Relaxed crystal structures

TaVO4 (P21/c), relaxed in r2SCAN+rVV10:
{"group": "P2_1/c", "cell": {"a": 5.569, "b": 4.672, "c": 5.566, "beta": 114.34}, "sites": [["V", "2a", 0, 0, 0], ["Ta", "2d", 0.5, 0, 0.5], ["O", "4e", 0.8429, 0.3007, 0.1438], ["O", "4e", 0.354, 0.2965, 0.6579]]}

TaVO4 (I41md), relaxed in r2SCAN+rVV10:
{"group": "I4_1md", "cell": {"a": 6.597, "c": 6.044}, "sites": [["V", "4a", 0, 0, 0], ["Ta", "4a", 0, 0, 0.5124], ["O", "8b", 0, 0.2976, 0.9946], ["O", "8b", 0, 0.3018, 0.5059]]}

NaVF4 (I41md), relaxed in r2SCAN+rVV10:
{"group": "I4_1md", "cell": {"a": 6.747, "c": 6.519}, "sites": [["V", "4a", 0, 0, 0], ["Na", "4a", 0, 0, 0.4886], ["F", "8b", 0, 0.2991, 0.0195], ["F", "8b", 0, 0.3102, 0.4548]]}

VSbO4 (I41md), relaxed in r2SCAN+rVV10:
{"group": "I4_1md", "cell": {"a": 6.498, "c": 6.207}, "sites": [["V", "4a", 0, 0, 0], ["Sb", "4a", 0, 0, 0.5136], ["O", "8b", 0, 0.3015, 1.0038], ["O", "8b", 0, 0.3077, 0.5126]]}

CuVF4 (I41md), relaxed in r2SCAN+rVV10:
{"group": "I4_1md", "cell": {"a": 6.531, "c": 6.568}, "sites": [["V", "4a", 0, 0, 0], ["Cu", "4a", 0, 0, 0.4858], ["F", "8b", 0, 0.3025, 0.0148], ["F", "8b", 0, 0.2981, 0.4764]]}

AgVF4 (I41md), relaxed in r2SCAN+rVV10:
{"group": "I4_1md", "cell": {"a": 6.835, "c": 7.049}, "sites": [["V", "4a", 0, 0, 0], ["Ag", "4a", 0, 0, 0.5008], ["F", "8b", 0, 0.3011, 0.041], ["F", "8b", 0, 0.3136, 0.4392]]}

TaV2O6 (P42/mnm), relaxed in r2SCAN+rVV10:
{"group": "P4_2/mnm", "cell": {"a": 4.58, "c": 8.977}, "sites": [["Ta", "2a", 0, 0, 0], ["V", "4e", 0, 0, 0.3328], ["O", "4f", 0.3055, 0.3055, 0], ["O", "8j", 0.2978, 0.2978, 0.3333]]}

VPO4 (Cmcm), relaxed in r2SCAN+rVV10:
{"group": "Cmcm", "cell": {"a": 5.259, "b": 7.761, "c": 6.203}, "sites": [["V", "4a", 0, 0, 0], ["P", "4c", 0, 0.3522, 0.25], ["O", "8f", 0, 0.2452, 0.0448], ["O", "8g", 0.2425, 0.4683, 0.25]]}

TaVO4 (Pnc2), relaxed in r2SCAN+rVV10:
{"group": "Pnc2", "cell": {"a": 5.053, "b": 4.62, "c": 5.577}, "sites": [["V", "2a", 0, 0, 0.16], ["Ta", "2b", 0.5, 0, 0.8338], ["O", "4c", 0.1718, 0.2758, 0.3894], ["O", "4c", 0.3402, 0.7299, 0.6229]]}

TaVO4 (P21212), relaxed in r2SCAN+rVV10:
{"group": "P2_12_12", "cell": {"a": 5.077, "b": 4.592, "c": 5.59}, "sites": [["V", "2a", 0, 0, 0.9031], ["Ta", "2b", 0, 0.5, 0.3821], ["O", "4c", 0.1613, 0.2703, 0.1266], ["O", "4c", 0.3318, 0.7287, 0.3774]]}
